Relaxed structures from a DFT study of these cases:
- butanethiol adsorbed on bare NiSi(010), in the setting Pnma, whose b is the shortest axis
- the reaction BuSH → SBu* + H* (by S-H scission; BuSH = butanethiol) on bare NiSi(010), in the setting Pnma, whose b is the shortest axis
- the reaction BuSH → C4H9S* + H* (by C-H scission; BuSH = butanethiol) on bare NiSi(010), in the setting Pnma, whose b is the shortest axis

They can include metastable forms and reference structures, such as a clean host or a free molecule. Learned potentials proposed many of the starting structures, and made any amorphous part.

A slab (40 Ni and 40 Si atoms), relaxed in r2SCAN+rVV10 with the first 32 atoms held:
80
Lattice="10.1792 0 0 0 11.0949 0 0 0 27.5" pbc="T T F"
Si 4.181 0.468 6
Si 9.271 0.468 6
Si 1.636 2.305 6
Si 6.726 2.305 6
Ni 5.048 3.819 6
Ni 10.138 3.819 6
Ni 2.503 4.502 6
Ni 7.593 4.502 6
Si 4.181 6.016 6
Si 9.271 6.016 6
Si 1.636 7.853 6
Si 6.726 7.853 6
Ni 5.048 9.367 6
Ni 10.138 9.367 6
Ni 2.503 10.049 6
Ni 7.593 10.049 6
Ni 2.586 1.045 7.674
Ni 7.676 1.045 7.674
Ni 0.041 1.728 7.674
Ni 5.131 1.728 7.674
Si 3.453 3.242 7.674
Si 8.543 3.242 7.674
Si 0.908 5.079 7.674
Si 5.998 5.079 7.674
Ni 2.586 6.593 7.674
Ni 7.676 6.593 7.674
Ni 0.041 7.276 7.674
Ni 5.131 7.276 7.674
Si 3.453 8.79 7.674
Si 8.543 8.79 7.674
Si 0.908 10.626 7.674
Si 5.998 10.626 7.674
Si 4.18 5.852 9.196
Si 9.27 5.852 9.196
Si 1.635 8.017 9.196
Si 6.725 8.017 9.196
Si 4.164 0.571 9.425
Si 9.253 0.57 9.425
Si 1.619 2.203 9.425
Si 6.708 2.203 9.425
Ni 5.028 3.724 9.368
Ni 10.118 3.723 9.367
Ni 2.472 4.403 9.354
Ni 7.562 4.403 9.354
Ni 5.017 9.465 9.353
Ni 10.107 9.466 9.355
Ni 2.484 10.145 9.367
Ni 7.573 10.145 9.368
Ni 2.581 6.606 10.631
Ni 7.671 6.606 10.632
Ni 0.036 7.262 10.632
Ni 5.126 7.263 10.631
Si 0.878 5.157 10.909
Si 5.967 5.158 10.909
Si 3.423 8.711 10.909
Si 8.512 8.711 10.909
Si 3.486 3.318 11.163
Si 8.576 3.319 11.162
Si 6.03 10.549 11.162
Si 0.942 10.55 11.163
Ni 2.538 1.102 11.252
Ni 7.627 1.102 11.253
Ni 5.083 1.67 11.254
Ni 10.172 1.671 11.253
Ni 2.462 4.94 12.517
Ni 7.551 4.94 12.517
Ni 5.007 8.926 12.519
Ni 10.096 8.93 12.517
Si 4.125 0.001 12.617
Si 9.214 0.002 12.615
Si 1.581 2.771 12.617
Si 6.67 2.773 12.616
Ni 4.966 4.197 12.606
Ni 10.057 4.194 12.605
Si 4.26 6.422 12.585
Si 9.352 6.418 12.585
Si 1.715 7.449 12.584
Si 6.807 7.449 12.586
Ni 2.421 9.673 12.606
Ni 7.511 9.673 12.606

A slab (4 C, 10 H, 40 Ni, 1 S and 40 Si atoms), relaxed in r2SCAN+rVV10 with the first 32 atoms held:
95
Lattice="10.1792 0 0 0 11.0949 0 0 0 27.5" pbc="T T F"
Si 4.181 0.468 6
Si 9.271 0.468 6
Si 1.636 2.305 6
Si 6.726 2.305 6
Ni 5.048 3.819 6
Ni 10.138 3.819 6
Ni 2.504 4.502 6
Ni 7.593 4.502 6
Si 4.181 6.016 6
Si 9.271 6.016 6
Si 1.636 7.853 6
Si 6.726 7.853 6
Ni 5.048 9.367 6
Ni 10.138 9.367 6
Ni 2.504 10.049 6
Ni 7.593 10.049 6
Ni 2.586 1.046 7.674
Ni 7.676 1.046 7.674
Ni 0.041 1.728 7.674
Ni 5.131 1.728 7.674
Si 3.453 3.242 7.674
Si 8.543 3.242 7.674
Si 0.908 5.079 7.674
Si 5.998 5.079 7.674
Ni 2.586 6.593 7.674
Ni 7.676 6.593 7.674
Ni 0.041 7.276 7.674
Ni 5.131 7.276 7.674
Si 3.453 8.79 7.674
Si 8.543 8.79 7.674
Si 0.908 10.626 7.674
Si 5.998 10.626 7.674
Si 4.184 5.84 9.18
Si 9.271 5.845 9.189
Si 1.632 8.028 9.189
Si 6.714 8.033 9.193
Ni 2.467 4.409 9.331
Si 4.159 0.575 9.408
Si 9.27 0.575 9.429
Si 1.616 2.217 9.404
Si 6.717 2.205 9.42
Ni 5.032 3.718 9.369
Ni 10.112 3.721 9.361
Ni 7.564 4.4 9.359
Ni 5.001 9.485 9.405
Ni 10.114 9.475 9.382
Ni 2.481 10.148 9.369
Ni 7.583 10.153 9.357
Ni 2.575 6.593 10.59
Ni 7.671 6.61 10.609
Ni 0.037 7.25 10.621
Ni 5.103 7.262 10.607
Si 0.886 5.137 10.907
Si 5.967 5.166 10.9
Si 8.51 8.707 10.908
Si 3.35 8.7 10.969
Ni 2.539 1.145 11.216
Ni 7.65 1.115 11.248
Ni 5.084 1.688 11.222
Si 3.471 3.346 11.159
Si 8.598 3.323 11.181
Si 1.04 10.507 11.227
Si 6.12 10.544 11.182
Ni 0.016 1.664 11.262
Si 4.082 11.02 12.388
Ni 2.465 4.969 12.536
Ni 7.553 4.953 12.51
Si 1.679 7.356 12.546
Ni 5.035 8.923 12.464
Ni 10.105 8.909 12.506
Si 6.673 2.775 12.612
Ni 4.971 4.196 12.593
Ni 10.072 4.206 12.624
Si 4.28 6.42 12.575
Si 9.347 6.422 12.584
Si 6.806 7.418 12.572
Si 9.231 11.084 12.579
Si 1.599 2.774 12.666
Ni 7.544 9.63 12.659
Ni 2.435 9.558 12.863
H 1.118 0.058 14.838
H 3.593 0.865 14.889
H 5.962 0.625 14.961
S 2.014 10.154 15.002
H 4.709 9.579 15.072
H 7.225 9.582 15.211
C 3.392 0.09 15.638
C 5.9 0.058 15.899
C 4.622 10.321 15.878
C 7.145 10.292 16.046
H 8.053 10.897 16.051
H 3.051 0.578 16.553
H 5.852 0.801 16.703
H 4.509 9.759 16.81
H 7.121 9.704 16.967

A slab (4 C, 10 H, 40 Ni, 1 S and 40 Si atoms), relaxed in r2SCAN+rVV10 with the first 32 atoms held:
95
Lattice="10.1792 0 0 0 11.0949 0 0 0 27.5" pbc="T T F"
Si 4.181 0.468 6
Si 9.271 0.468 6
Si 1.636 2.305 6
Si 6.726 2.305 6
Ni 5.048 3.819 6
Ni 10.138 3.819 6
Ni 2.504 4.502 6
Ni 7.593 4.502 6
Si 4.181 6.016 6
Si 9.271 6.016 6
Si 1.636 7.853 6
Si 6.726 7.853 6
Ni 5.048 9.367 6
Ni 10.138 9.367 6
Ni 2.504 10.049 6
Ni 7.593 10.049 6
Ni 2.586 1.046 7.674
Ni 7.676 1.046 7.674
Ni 0.041 1.728 7.674
Ni 5.131 1.728 7.674
Si 3.453 3.242 7.674
Si 8.543 3.242 7.674
Si 0.908 5.079 7.674
Si 5.998 5.079 7.674
Ni 2.586 6.593 7.674
Ni 7.676 6.593 7.674
Ni 0.041 7.276 7.674
Ni 5.131 7.276 7.674
Si 3.453 8.79 7.674
Si 8.543 8.79 7.674
Si 0.908 10.626 7.674
Si 5.998 10.626 7.674
Si 4.177 5.832 9.182
Si 9.259 5.838 9.192
Si 1.631 8.025 9.186
Si 6.732 8.032 9.18
Ni 5.016 9.466 9.345
Si 4.164 0.561 9.404
Si 9.258 0.574 9.423
Si 1.635 2.202 9.424
Si 6.706 2.198 9.411
Ni 5.025 3.718 9.368
Ni 10.126 3.717 9.356
Ni 2.479 4.391 9.381
Ni 7.546 4.386 9.396
Ni 10.105 9.471 9.363
Ni 2.478 10.15 9.364
Ni 7.577 10.153 9.367
Ni 2.58 6.613 10.609
Ni 7.647 6.604 10.607
Ni 0.032 7.259 10.614
Ni 5.122 7.267 10.575
Si 0.876 5.161 10.902
Si 3.424 8.716 10.896
Si 8.502 8.703 10.908
Si 5.899 5.158 10.972
Ni 7.631 1.101 11.238
Ni 5.092 1.638 11.211
Ni 0.012 1.669 11.245
Si 8.643 3.328 11.176
Si 3.592 3.368 11.236
Si 6.052 10.525 11.173
Si 0.96 10.554 11.174
Ni 2.556 1.117 11.258
Si 6.633 2.852 12.444
Ni 2.47 4.969 12.505
Ni 7.577 4.956 12.482
Si 4.218 6.522 12.53
Ni 5.012 8.893 12.511
Ni 10.097 8.923 12.506
Si 9.224 0.003 12.605
Si 1.6 2.79 12.589
Ni 10.084 4.225 12.637
Si 9.359 6.44 12.583
Si 1.7 7.433 12.576
Si 6.819 7.427 12.576
Ni 2.427 9.648 12.613
Ni 7.526 9.654 12.634
Si 4.124 11.072 12.59
Ni 4.984 4.321 12.879
H 5.791 1.399 14.52
H 6.887 10.212 14.802
H 3.636 3.009 15.103
S 4.57 3.984 15.068
H 8.022 1.259 15.524
H 6.825 3.519 15.549
C 5.898 1.557 15.602
C 5.907 3.043 15.905
C 7.085 10.441 15.86
C 7.165 0.85 16.073
H 5.016 1.097 16.063
H 8.013 9.94 16.136
H 6.266 9.998 16.431
H 5.814 3.233 16.976
H 7.342 1.068 17.132

A slab (4 C, 10 H, 40 Ni, 1 S and 40 Si atoms), relaxed in r2SCAN+rVV10 with the first 32 atoms held:
95
Lattice="10.1792 0 0 0 11.0949 0 0 0 27.5" pbc="T T F"
Si 4.181 0.468 6
Si 9.271 0.468 6
Si 1.636 2.305 6
Si 6.726 2.305 6
Ni 5.048 3.819 6
Ni 10.138 3.819 6
Ni 2.504 4.502 6
Ni 7.593 4.502 6
Si 4.181 6.016 6
Si 9.271 6.016 6
Si 1.636 7.853 6
Si 6.726 7.853 6
Ni 5.048 9.367 6
Ni 10.138 9.367 6
Ni 2.504 10.049 6
Ni 7.593 10.049 6
Ni 2.586 1.046 7.674
Ni 7.676 1.046 7.674
Ni 0.041 1.728 7.674
Ni 5.131 1.728 7.674
Si 3.453 3.242 7.674
Si 8.543 3.242 7.674
Si 0.908 5.079 7.674
Si 5.998 5.079 7.674
Ni 2.586 6.593 7.674
Ni 7.676 6.593 7.674
Ni 0.041 7.276 7.674
Ni 5.131 7.276 7.674
Si 3.453 8.79 7.674
Si 8.543 8.79 7.674
Si 0.908 10.626 7.674
Si 5.998 10.626 7.674
Si 9.266 5.844 9.19
Si 4.184 5.851 9.198
Si 1.636 8.022 9.198
Si 6.721 8.01 9.196
Ni 7.556 4.404 9.339
Si 4.168 0.575 9.427
Si 9.246 0.571 9.408
Si 1.625 2.212 9.419
Si 6.711 2.201 9.433
Ni 5.028 3.723 9.361
Ni 10.114 3.72 9.378
Ni 2.475 4.408 9.354
Ni 5.017 9.464 9.354
Ni 10.107 9.48 9.389
Ni 2.488 10.149 9.366
Ni 7.571 10.144 9.376
Ni 2.587 6.61 10.634
Ni 7.667 6.591 10.631
Ni 0.038 7.254 10.617
Ni 5.128 7.253 10.641
Si 5.974 5.133 10.918
Si 0.885 5.162 10.905
Si 3.429 8.714 10.908
Si 8.5 8.688 10.899
Ni 2.548 1.114 11.247
Ni 10.17 1.701 11.204
Si 3.504 3.331 11.169
Si 8.536 3.326 11.163
Si 0.95 10.583 11.178
Si 6.03 10.565 11.16
Ni 7.628 1.114 11.271
Ni 5.092 1.679 11.255
Ni 2.464 4.949 12.522
Ni 5.02 8.948 12.504
Ni 10.092 8.94 12.474
Si 4.128 0.026 12.629
Si 9.215 0.033 12.59
Si 1.579 2.785 12.598
Ni 4.982 4.182 12.625
Ni 10.048 4.188 12.584
Ni 7.547 4.945 12.55
Si 4.274 6.402 12.592
Si 9.355 6.415 12.578
Si 6.796 7.433 12.579
Si 1.712 7.471 12.574
Ni 2.431 9.689 12.604
Ni 7.516 9.665 12.604
Si 6.683 2.742 12.708
H 7.224 10.407 14.594
S 9.808 0.77 14.729
H 8.865 1.737 14.856
H 5.118 9.107 15.302
H 9.509 9.656 15.414
C 7.519 10.482 15.66
C 9.027 10.573 15.771
H 7.055 0.311 16.026
H 7.414 8.366 15.967
C 5.457 9.189 16.34
C 6.975 9.27 16.406
H 4.994 10.082 16.768
H 9.353 10.764 16.795
H 5.083 8.319 16.881
H 7.307 9.305 17.45

A slab (4 C, 10 H, 40 Ni, 1 S and 40 Si atoms), relaxed in r2SCAN+rVV10 with the first 32 atoms held:
95
Lattice="10.1792 0 0 0 11.0949 0 0 0 27.5" pbc="T T F"
Si 4.181 0.468 6
Si 9.271 0.468 6
Si 1.636 2.305 6
Si 6.726 2.305 6
Ni 5.048 3.819 6
Ni 10.138 3.819 6
Ni 2.504 4.502 6
Ni 7.593 4.502 6
Si 4.181 6.016 6
Si 9.271 6.016 6
Si 1.636 7.853 6
Si 6.726 7.853 6
Ni 5.048 9.367 6
Ni 10.138 9.367 6
Ni 2.504 10.049 6
Ni 7.593 10.049 6
Ni 2.586 1.046 7.674
Ni 7.676 1.046 7.674
Ni 0.041 1.728 7.674
Ni 5.131 1.728 7.674
Si 3.453 3.242 7.674
Si 8.543 3.242 7.674
Si 0.908 5.079 7.674
Si 5.998 5.079 7.674
Ni 2.586 6.593 7.674
Ni 7.676 6.593 7.674
Ni 0.041 7.276 7.674
Ni 5.131 7.276 7.674
Si 3.453 8.79 7.674
Si 8.543 8.79 7.674
Si 0.908 10.626 7.674
Si 5.998 10.626 7.674
Si 9.267 5.843 9.189
Si 4.184 5.851 9.198
Si 1.636 8.023 9.198
Si 6.72 8.011 9.196
Ni 7.556 4.405 9.338
Si 4.168 0.576 9.427
Si 9.245 0.572 9.408
Si 1.625 2.212 9.419
Si 6.712 2.202 9.432
Ni 5.028 3.723 9.359
Ni 10.115 3.72 9.378
Ni 2.475 4.408 9.354
Ni 5.017 9.465 9.355
Ni 10.107 9.481 9.39
Ni 2.488 10.15 9.367
Ni 7.571 10.144 9.376
Ni 2.587 6.61 10.633
Ni 7.667 6.591 10.629
Ni 0.038 7.254 10.617
Ni 5.129 7.252 10.641
Si 5.975 5.131 10.919
Si 0.885 5.161 10.905
Si 3.43 8.713 10.908
Si 8.499 8.688 10.899
Ni 2.548 1.116 11.248
Ni 10.169 1.703 11.204
Si 3.505 3.332 11.17
Si 8.535 3.328 11.164
Si 0.95 10.585 11.178
Si 6.033 10.566 11.161
Ni 7.629 1.116 11.271
Ni 5.092 1.68 11.254
Ni 2.464 4.949 12.522
Ni 5.021 8.948 12.505
Ni 10.092 8.941 12.472
Si 4.13 0.027 12.627
Si 9.216 0.034 12.589
Si 1.58 2.786 12.599
Ni 4.982 4.183 12.626
Ni 10.048 4.189 12.585
Ni 7.547 4.947 12.552
Si 4.274 6.403 12.591
Si 9.356 6.416 12.578
Si 6.796 7.432 12.578
Si 1.712 7.471 12.573
Ni 2.433 9.689 12.603
Ni 7.518 9.664 12.607
Si 6.683 2.744 12.71
H 7.254 10.368 14.589
S 9.832 0.754 14.726
H 8.907 1.734 14.871
H 5.158 9.068 15.289
H 9.536 9.646 15.434
C 7.54 10.463 15.656
C 9.046 10.565 15.776
H 7.067 0.294 16.004
H 7.452 8.351 15.998
C 5.482 9.16 16.33
C 6.999 9.257 16.415
H 5.004 10.049 16.747
H 9.364 10.77 16.8
H 5.112 8.288 16.871
H 7.316 9.314 17.462

A slab (4 C, 10 H, 40 Ni, 1 S and 40 Si atoms), relaxed in r2SCAN+rVV10 with the first 32 atoms held:
95
Lattice="10.1792 0 0 0 11.0949 0 0 0 27.5" pbc="T T F"
Si 4.181 0.468 6
Si 9.271 0.468 6
Si 1.636 2.305 6
Si 6.726 2.305 6
Ni 5.048 3.819 6
Ni 10.138 3.819 6
Ni 2.504 4.502 6
Ni 7.593 4.502 6
Si 4.181 6.016 6
Si 9.271 6.016 6
Si 1.636 7.853 6
Si 6.726 7.853 6
Ni 5.048 9.367 6
Ni 10.138 9.367 6
Ni 2.504 10.049 6
Ni 7.593 10.049 6
Ni 2.586 1.046 7.674
Ni 7.676 1.046 7.674
Ni 0.041 1.728 7.674
Ni 5.131 1.728 7.674
Si 3.453 3.242 7.674
Si 8.543 3.242 7.674
Si 0.908 5.079 7.674
Si 5.998 5.079 7.674
Ni 2.586 6.593 7.674
Ni 7.676 6.593 7.674
Ni 0.041 7.276 7.674
Ni 5.131 7.276 7.674
Si 3.453 8.79 7.674
Si 8.543 8.79 7.674
Si 0.908 10.626 7.674
Si 5.998 10.626 7.674
Si 4.168 5.842 9.192
Si 9.269 5.835 9.186
Si 1.644 8.025 9.184
Si 6.722 8.028 9.186
Ni 10.106 9.462 9.336
Si 4.167 0.574 9.425
Si 9.254 0.564 9.414
Si 1.615 2.196 9.42
Si 6.723 2.199 9.429
Ni 5.034 3.717 9.361
Ni 10.117 3.72 9.363
Ni 2.455 4.39 9.385
Ni 7.57 4.391 9.382
Ni 5.015 9.472 9.361
Ni 2.486 10.15 9.368
Ni 7.569 10.15 9.363
Ni 2.558 6.599 10.62
Ni 7.67 6.617 10.609
Ni 0.035 7.268 10.583
Ni 5.124 7.262 10.617
Si 5.961 5.167 10.893
Si 3.417 8.702 10.904
Si 8.52 8.725 10.901
Si 0.816 5.145 10.977
Ni 0.006 1.636 11.235
Si 3.522 3.316 11.164
Si 8.685 3.361 11.223
Si 0.937 10.525 11.16
Si 6.048 10.553 11.176
Ni 2.534 1.098 11.251
Ni 7.651 1.109 11.261
Ni 5.093 1.669 11.251
Si 1.556 2.822 12.522
Ni 2.484 4.937 12.493
Ni 7.55 4.959 12.488
Si 9.305 6.503 12.511
Ni 5.005 8.926 12.51
Ni 10.1 8.895 12.529
Si 4.13 0.003 12.619
Si 6.686 2.788 12.56
Ni 4.985 4.209 12.613
Si 4.268 6.428 12.579
Si 1.74 7.448 12.579
Si 6.792 7.447 12.57
Ni 2.427 9.674 12.602
Ni 7.522 9.661 12.616
Si 9.229 11.083 12.64
Ni 10.062 4.304 12.872
S 9.472 3.625 14.946
H 10.125 6.411 15.141
H 7.815 5.245 15.232
H 0.001 8.878 15.61
H 0.426 3.598 15.679
H 8.015 7.631 15.66
C 8.679 5 15.858
C 9.569 6.211 16.064
C 8.771 7.458 16.435
C 9.664 8.685 16.556
H 8.309 4.59 16.8
H 0.141 5.994 16.832
H 9.083 9.577 16.802
H 0.244 8.549 17.33
H 8.225 7.288 17.37

A slab (4 C, 10 H, 40 Ni, 1 S and 40 Si atoms), relaxed in r2SCAN+rVV10 with the first 32 atoms held:
95
Lattice="10.1792 0 0 0 11.0949 0 0 0 27.5" pbc="T T F"
Si 4.181 0.468 6
Si 9.271 0.468 6
Si 1.636 2.305 6
Si 6.726 2.305 6
Ni 5.048 3.819 6
Ni 10.138 3.819 6
Ni 2.504 4.502 6
Ni 7.593 4.502 6
Si 4.181 6.016 6
Si 9.271 6.016 6
Si 1.636 7.853 6
Si 6.726 7.853 6
Ni 5.048 9.367 6
Ni 10.138 9.367 6
Ni 2.504 10.049 6
Ni 7.593 10.049 6
Ni 2.586 1.046 7.674
Ni 7.676 1.046 7.674
Ni 0.041 1.728 7.674
Ni 5.131 1.728 7.674
Si 3.453 3.242 7.674
Si 8.543 3.242 7.674
Si 0.908 5.079 7.674
Si 5.998 5.079 7.674
Ni 2.586 6.593 7.674
Ni 7.676 6.593 7.674
Ni 0.041 7.276 7.674
Ni 5.131 7.276 7.674
Si 3.453 8.79 7.674
Si 8.543 8.79 7.674
Si 0.908 10.626 7.674
Si 5.998 10.626 7.674
Si 4.183 5.849 9.196
Si 9.269 5.842 9.188
Si 1.635 8.024 9.198
Si 6.72 8.015 9.194
Ni 7.556 4.404 9.338
Si 4.167 0.577 9.428
Si 9.246 0.573 9.409
Si 1.626 2.21 9.421
Si 6.711 2.202 9.431
Ni 5.028 3.722 9.359
Ni 10.116 3.718 9.378
Ni 2.475 4.406 9.354
Ni 5.016 9.466 9.356
Ni 10.107 9.482 9.393
Ni 7.571 10.145 9.375
Ni 2.487 10.15 9.366
Ni 2.587 6.611 10.632
Ni 7.667 6.591 10.62
Ni 0.037 7.255 10.618
Ni 5.127 7.252 10.636
Si 5.975 5.132 10.916
Si 0.885 5.162 10.904
Si 3.428 8.714 10.908
Si 8.498 8.688 10.902
Ni 10.17 1.701 11.208
Si 3.504 3.33 11.171
Si 8.537 3.327 11.164
Si 0.952 10.584 11.183
Si 6.034 10.564 11.163
Ni 2.55 1.114 11.25
Ni 7.629 1.115 11.265
Ni 5.092 1.678 11.257
Ni 2.464 4.95 12.522
Ni 7.549 4.952 12.549
Ni 5.019 8.943 12.505
Ni 10.09 8.943 12.477
Si 4.133 0.021 12.635
Si 9.211 0.033 12.594
Si 1.581 2.786 12.601
Ni 4.982 4.187 12.625
Ni 10.05 4.19 12.583
Si 4.272 6.408 12.59
Si 9.358 6.418 12.581
Si 6.789 7.427 12.563
Si 1.709 7.469 12.573
Ni 2.433 9.685 12.607
Ni 7.516 9.659 12.614
Si 6.682 2.746 12.704
H 7.173 10.348 14.522
S 9.747 0.857 14.712
H 8.889 1.909 14.701
H 6.883 0.674 15.507
C 7.32 10.765 15.539
H 7.066 8.006 15.57
H 9.303 9.886 15.705
C 8.803 10.85 15.833
H 5.508 9.896 16.232
C 6.561 9.883 16.527
C 7.059 8.444 16.572
H 9.001 0.117 16.845
H 8.071 8.369 16.974
H 6.412 7.829 17.199
H 6.611 10.333 17.526

A slab (4 C, 10 H, 40 Ni, 1 S and 40 Si atoms), relaxed in r2SCAN+rVV10 with the first 32 atoms held:
95
Lattice="10.1792 0 0 0 11.0949 0 0 0 27.5" pbc="T T F"
Si 4.181 0.468 6
Si 9.271 0.468 6
Si 1.636 2.305 6
Si 6.726 2.305 6
Ni 5.048 3.819 6
Ni 10.138 3.819 6
Ni 2.504 4.502 6
Ni 7.593 4.502 6
Si 4.181 6.016 6
Si 9.271 6.016 6
Si 1.636 7.853 6
Si 6.726 7.853 6
Ni 5.048 9.367 6
Ni 10.138 9.367 6
Ni 2.504 10.049 6
Ni 7.593 10.049 6
Ni 2.586 1.046 7.674
Ni 7.676 1.046 7.674
Ni 0.041 1.728 7.674
Ni 5.131 1.728 7.674
Si 3.453 3.242 7.674
Si 8.543 3.242 7.674
Si 0.908 5.079 7.674
Si 5.998 5.079 7.674
Ni 2.586 6.593 7.674
Ni 7.676 6.593 7.674
Ni 0.041 7.276 7.674
Ni 5.131 7.276 7.674
Si 3.453 8.79 7.674
Si 8.543 8.79 7.674
Si 0.908 10.626 7.674
Si 5.998 10.626 7.674
Si 4.178 5.826 9.172
Si 9.264 5.818 9.17
Si 1.626 8.049 9.177
Si 6.722 8.051 9.169
Si 4.18 0.585 9.44
Si 9.251 0.573 9.407
Si 1.623 2.199 9.414
Si 6.715 2.188 9.426
Ni 5.032 3.707 9.363
Ni 10.112 3.708 9.382
Ni 2.468 4.387 9.37
Ni 7.555 4.38 9.372
Ni 5.02 9.486 9.375
Ni 10.092 9.488 9.382
Ni 2.486 10.164 9.376
Ni 7.571 10.161 9.362
Ni 2.577 6.609 10.575
Ni 7.665 6.616 10.556
Ni 0.018 7.262 10.564
Ni 5.125 7.257 10.574
Si 0.863 5.181 10.89
Si 5.968 5.158 10.885
Si 3.419 8.701 10.884
Si 8.481 8.718 10.921
Ni 2.547 1.096 11.237
Ni 7.67 1.092 11.232
Ni 10.173 1.693 11.193
Si 3.548 3.3 11.172
Si 8.514 3.289 11.207
Si 6.125 10.532 11.211
Si 0.906 10.58 11.187
Ni 5.131 1.663 11.282
Ni 2.485 4.939 12.449
Si 1.57 2.789 12.529
Ni 7.536 4.977 12.484
Si 4.259 6.438 12.546
Si 9.339 6.445 12.538
Si 6.784 7.381 12.531
Si 1.717 7.454 12.529
Ni 5.023 8.913 12.463
Ni 10.098 8.902 12.466
Ni 4.998 4.22 12.605
Ni 10.044 4.205 12.572
Ni 2.43 9.683 12.571
Si 4.142 11.093 12.557
Si 9.248 0.065 12.735
Ni 7.556 9.601 12.722
Si 6.687 2.701 12.777
H 7.046 2.168 14.127
S 9.822 0.864 14.65
H 7.471 9.285 14.686
H 7.006 11.017 14.785
H 9.94 9.606 15.147
H 5.068 9.531 15.303
C 7.159 10.107 15.377
C 9.669 10.488 15.739
C 5.856 9.695 16.042
C 8.295 10.327 16.368
H 0.255 10.622 16.506
H 5.981 8.771 16.61
H 5.515 10.472 16.73
H 8.067 0.106 16.986
H 8.343 9.465 17.046

A slab (4 C, 10 H, 40 Ni, 1 S and 40 Si atoms), relaxed in r2SCAN+rVV10 with the first 32 atoms held:
95
Lattice="10.1792 0 0 0 11.0949 0 0 0 27.5" pbc="T T F"
Si 4.181 0.468 6
Si 9.271 0.468 6
Si 1.636 2.305 6
Si 6.726 2.305 6
Ni 5.048 3.819 6
Ni 10.138 3.819 6
Ni 2.504 4.502 6
Ni 7.593 4.502 6
Si 4.181 6.016 6
Si 9.271 6.016 6
Si 1.636 7.853 6
Si 6.726 7.853 6
Ni 5.048 9.367 6
Ni 10.138 9.367 6
Ni 2.504 10.049 6
Ni 7.593 10.049 6
Ni 2.586 1.046 7.674
Ni 7.676 1.046 7.674
Ni 0.041 1.728 7.674
Ni 5.131 1.728 7.674
Si 3.453 3.242 7.674
Si 8.543 3.242 7.674
Si 0.908 5.079 7.674
Si 5.998 5.079 7.674
Ni 2.586 6.593 7.674
Ni 7.676 6.593 7.674
Ni 0.041 7.276 7.674
Ni 5.131 7.276 7.674
Si 3.453 8.79 7.674
Si 8.543 8.79 7.674
Si 0.908 10.626 7.674
Si 5.998 10.626 7.674
Si 9.276 5.842 9.175
Si 4.187 5.856 9.201
Si 1.623 8.028 9.201
Si 6.717 8.023 9.184
Ni 7.555 4.416 9.315
Si 4.175 0.571 9.425
Si 9.248 0.572 9.397
Si 1.623 2.212 9.415
Si 6.714 2.222 9.408
Ni 5.023 3.722 9.358
Ni 10.119 3.724 9.371
Ni 2.478 4.404 9.363
Ni 5.03 9.473 9.393
Ni 10.084 9.482 9.402
Ni 2.488 10.148 9.396
Ni 7.577 10.144 9.357
Ni 2.585 6.608 10.628
Ni 7.666 6.589 10.574
Ni 0.003 7.265 10.608
Ni 5.137 7.25 10.663
Si 5.985 5.118 10.91
Si 0.872 5.176 10.9
Si 3.436 8.695 10.923
Si 8.413 8.712 10.987
Si 8.542 3.358 11.147
Ni 2.522 1.1 11.237
Ni 7.656 1.167 11.226
Ni 5.119 1.669 11.247
Ni 10.153 1.701 11.189
Si 3.512 3.308 11.179
Si 6.22 10.51 11.211
Si 0.882 10.595 11.192
Si 4.133 0.005 12.485
Ni 2.457 4.926 12.502
Ni 7.555 4.966 12.549
Si 6.768 7.296 12.528
Ni 10.069 8.921 12.473
Ni 5.095 8.97 12.514
Si 1.559 2.772 12.584
Ni 4.995 4.166 12.622
Ni 10.048 4.197 12.585
Si 4.256 6.364 12.59
Si 9.37 6.425 12.576
Si 1.708 7.487 12.553
Ni 2.414 9.716 12.567
Si 9.095 11.076 12.605
Si 6.708 2.745 12.702
Ni 7.537 9.478 13.051
H 6.068 9.626 13.613
S 9.816 0.634 14.695
H 8.798 1.494 14.947
C 7.731 9.882 15.048
H 9.859 9.49 15.321
H 7.054 10.72 15.266
H 6.255 8.381 15.479
C 9.117 10.269 15.532
H 7.895 7.791 15.574
C 7.256 8.645 15.825
H 9.158 10.504 16.602
C 7.213 8.823 17.346
H 6.644 9.716 17.619
H 6.728 7.964 17.813
H 8.208 8.909 17.787
